Relaxed structures from a DFT study of the reaction In(CH3)3(g) + H* → In(CH3)2* + CH4(g) (exchange with a surface group; the molecule's C atom bonds to the surface group's H atom, and the rest of the molecule stays on the surface) at a surface Al atom on H-covered AlN(0001)

They can include metastable forms and reference structures, such as a clean host or a free molecule. Learned potentials proposed many of the starting structures, and made any amorphous part.

A slab (Al48B3C2F9H23InN48), relaxed in r2SCAN+rVV10 with the first 45 atoms held:
134
Lattice="10.7519 0 0 -5.3759 9.3114 0 0 0 27.5" pbc="T T F"
F 3.006 1.156 6
F 8.248 2.026 6
F -0.502 3.026 6
F -2.37 4.259 6
F 2.872 5.129 6
F 4.874 6.13 6
F 3.006 7.363 6
F -2.504 8.233 6
F -0.502 9.234 6
B 3.584 0 6.457
B -1.792 3.104 6.457
B 3.584 6.208 6.457
H 8.96 0 6.987
H 0.896 1.552 6.987
H 6.272 1.552 6.987
H 3.584 3.104 6.987
H 0.896 4.656 6.987
H 6.272 4.656 6.987
H -1.792 6.208 6.987
H -4.48 7.76 6.987
H 0.896 7.76 6.987
N 3.584 0 7.997
N 8.96 0 7.997
N 0.896 1.552 7.997
N 6.272 1.552 7.997
N -1.792 3.104 7.997
N 3.584 3.104 7.997
N 0.896 4.656 7.997
N 6.272 4.656 7.997
N -1.792 6.208 7.997
N 3.584 6.208 7.997
N -4.48 7.76 7.997
N 0.896 7.76 7.997
Al 1.792 0 8.585
Al 7.168 0 8.585
Al -0.896 1.552 8.585
Al 4.48 1.552 8.585
Al 1.792 3.104 8.585
Al 7.168 3.104 8.585
Al -0.896 4.656 8.585
Al 4.48 4.656 8.585
Al -3.584 6.208 8.585
Al 1.792 6.208 8.585
Al -0.896 7.76 8.585
Al 4.48 7.76 8.585
N 1.784 -0.001 10.465
N 7.166 0 10.46
N -0.891 1.549 10.476
N 4.482 1.556 10.468
N 1.793 3.101 10.459
N 7.164 3.103 10.475
N -0.894 4.661 10.476
N 4.482 4.652 10.476
N -3.582 6.21 10.461
N 1.786 6.209 10.476
N -0.893 7.753 10.465
N 4.484 7.765 10.475
Al 8.956 0.001 11.086
Al 0.903 1.546 11.097
Al 6.267 1.549 11.091
Al -1.79 3.104 11.086
Al 3.584 3.098 11.089
Al 0.898 4.652 11.086
Al 6.275 4.659 11.084
Al -1.79 6.214 11.097
Al 3.583 6.211 11.084
Al -4.475 7.765 11.096
Al 0.887 7.762 11.095
Al -1.795 9.306 11.08
N 8.951 0.003 12.959
N 0.909 1.548 12.972
N 6.267 1.547 12.965
N -1.79 3.105 13.001
N 3.583 3.096 12.962
N 0.902 4.647 12.959
N 6.277 4.661 12.959
N -1.793 6.214 12.971
N 3.582 6.213 12.996
N -4.472 7.762 12.97
N 0.885 7.769 12.969
N -1.798 9.302 12.96
Al 4.491 4.632 13.546
Al 7.162 -0.001 13.61
Al -0.874 1.524 13.566
Al 4.468 1.531 13.587
Al 1.798 3.098 13.613
Al 7.141 3.102 13.556
Al -0.877 4.686 13.57
Al -3.58 6.214 13.611
Al 1.754 6.213 13.561
Al -0.905 7.767 13.628
Al 4.499 7.793 13.565
Al -3.573 9.308 13.629
N 4.476 1.536 15.446
N 4.49 4.663 15.441
N 1.778 6.206 15.448
N 7.158 0.012 15.48
N 9.861 1.54 15.454
N 1.815 3.101 15.485
N 7.162 3.111 15.464
N -0.87 4.655 15.461
N 7.164 6.199 15.477
N -0.9 7.744 15.496
N 4.471 7.783 15.456
N -3.593 9.303 15.499
Al -1.778 3.103 15.716
Al 3.575 6.222 15.696
Al 6.248 1.546 16.08
Al 3.601 3.087 16.102
Al 6.277 4.675 16.114
Al 8.938 0.01 16.164
Al 0.908 1.55 16.164
Al 0.921 4.641 16.165
Al -1.797 6.201 16.164
Al 0.886 7.765 16.162
Al 6.272 7.754 16.164
Al -1.798 9.297 16.186
H 8.944 0.064 17.747
H 0.817 1.642 17.744
H 6.197 1.757 17.717
H 6.163 4.511 17.738
H 0.98 4.672 17.749
H -1.84 6.022 17.74
H 6.15 7.634 17.742
H 0.996 7.729 17.742
C -1.781 9.303 18.156
H -2.141 8.337 18.525
H 4.593 0.102 18.594
H 2.92 0.732 18.597
In 4.654 3.007 18.559
C 5.296 2.927 20.6
H 5.817 1.987 20.775
H 5.972 3.757 20.804
H 4.434 2.99 21.262

A slab (Al48B3C3F9H27InN48), relaxed in r2SCAN+rVV10 with the first 45 atoms held:
139
Lattice="10.7519 0 0 -5.3759 9.3114 0 0 0 27.5" pbc="T T F"
F 3.006 1.156 6
F 8.248 2.026 6
F -0.502 3.026 6
F -2.37 4.259 6
F 2.872 5.129 6
F 4.874 6.13 6
F 3.006 7.363 6
F -2.504 8.233 6
F -0.502 9.234 6
B 3.584 0 6.457
B -1.792 3.104 6.457
B 3.584 6.208 6.457
H 8.96 0 6.987
H 0.896 1.552 6.987
H 6.272 1.552 6.987
H 3.584 3.104 6.987
H 0.896 4.656 6.987
H 6.272 4.656 6.987
H -1.792 6.208 6.987
H -4.48 7.76 6.987
H 0.896 7.76 6.987
N 3.584 0 7.997
N 8.96 0 7.997
N 0.896 1.552 7.997
N 6.272 1.552 7.997
N -1.792 3.104 7.997
N 3.584 3.104 7.997
N 0.896 4.656 7.997
N 6.272 4.656 7.997
N -1.792 6.208 7.997
N 3.584 6.208 7.997
N -4.48 7.76 7.997
N 0.896 7.76 7.997
Al 1.792 0 8.585
Al 7.168 0 8.585
Al -0.896 1.552 8.585
Al 4.48 1.552 8.585
Al 1.792 3.104 8.585
Al 7.168 3.104 8.585
Al -0.896 4.656 8.585
Al 4.48 4.656 8.585
Al -3.584 6.208 8.585
Al 1.792 6.208 8.585
Al -0.896 7.76 8.585
Al 4.48 7.76 8.585
N 1.786 -0.001 10.466
N 7.166 0 10.459
N -0.892 1.548 10.474
N 4.483 1.557 10.467
N 1.793 3.102 10.461
N 7.163 3.103 10.475
N -0.895 4.661 10.474
N 4.481 4.651 10.477
N -3.583 6.209 10.46
N 1.788 6.209 10.476
N -0.894 7.754 10.466
N 4.484 7.763 10.475
Al 8.957 -0.001 11.084
Al 0.901 1.546 11.092
Al 6.267 1.55 11.093
Al -1.791 3.105 11.086
Al 3.586 3.097 11.093
Al 0.897 4.654 11.084
Al 6.274 4.659 11.087
Al -1.791 6.214 11.095
Al 3.584 6.209 11.088
Al -4.475 7.763 11.094
Al 0.888 7.762 11.093
Al -1.792 9.309 11.082
N 0.904 1.548 12.966
N 6.266 1.547 12.967
N -1.791 3.106 12.998
N 3.584 3.094 12.97
N 0.899 4.651 12.957
N 6.273 4.663 12.961
N -1.793 6.215 12.969
N 3.584 6.208 13.004
N -4.47 7.762 12.966
N 0.886 7.766 12.965
N -1.792 9.309 12.964
N 3.578 9.31 12.955
Al -0.88 1.524 13.561
Al 4.477 1.535 13.605
Al 1.79 3.099 13.596
Al 7.137 3.103 13.563
Al 4.494 4.629 13.561
Al -0.881 4.686 13.569
Al -3.581 6.213 13.614
Al 1.756 6.214 13.564
Al -0.903 7.767 13.62
Al 4.502 7.791 13.567
Al -3.572 9.309 13.615
Al 1.788 9.309 13.607
N 1.788 0 15.482
N 7.166 0.001 15.464
N 9.854 1.539 15.451
N 4.482 1.551 15.48
N 1.798 3.102 15.462
N 7.16 3.117 15.456
N 4.479 4.646 15.471
N -0.875 4.658 15.464
N 1.778 6.206 15.454
N 7.165 6.205 15.473
N -0.899 7.753 15.49
N 4.481 7.774 15.459
Al -1.789 3.104 15.716
Al 3.577 6.219 15.707
Al 0.898 1.549 16.131
Al 6.28 1.543 16.133
Al 3.577 3.084 16.054
Al 8.936 0.001 16.161
Al 0.914 4.643 16.152
Al 6.286 4.677 16.159
Al -1.8 6.21 16.161
Al -4.468 7.758 16.159
Al 0.889 7.775 16.157
Al -1.797 9.298 16.157
H 8.972 0.019 17.744
H 0.836 1.645 17.713
H 6.326 1.625 17.716
H 3.58 3.129 17.732
H 6.196 4.625 17.743
H 0.989 4.656 17.738
H -1.804 6.084 17.743
H 0.96 7.741 17.743
H 6.221 7.728 17.745
C 3.579 0.098 18.142
H 4.522 0.588 18.428
H 2.666 0.653 18.405
H -1.843 8.462 18.68
In 3.599 2.483 19.6
H 1.051 3.359 19.701
H 6.143 3.366 19.711
H 1.103 1.663 20.216
H 6.101 1.659 20.188
C 1.589 2.632 20.307
C 5.611 2.624 20.302
H 1.603 2.946 21.35
H 5.599 2.914 21.352
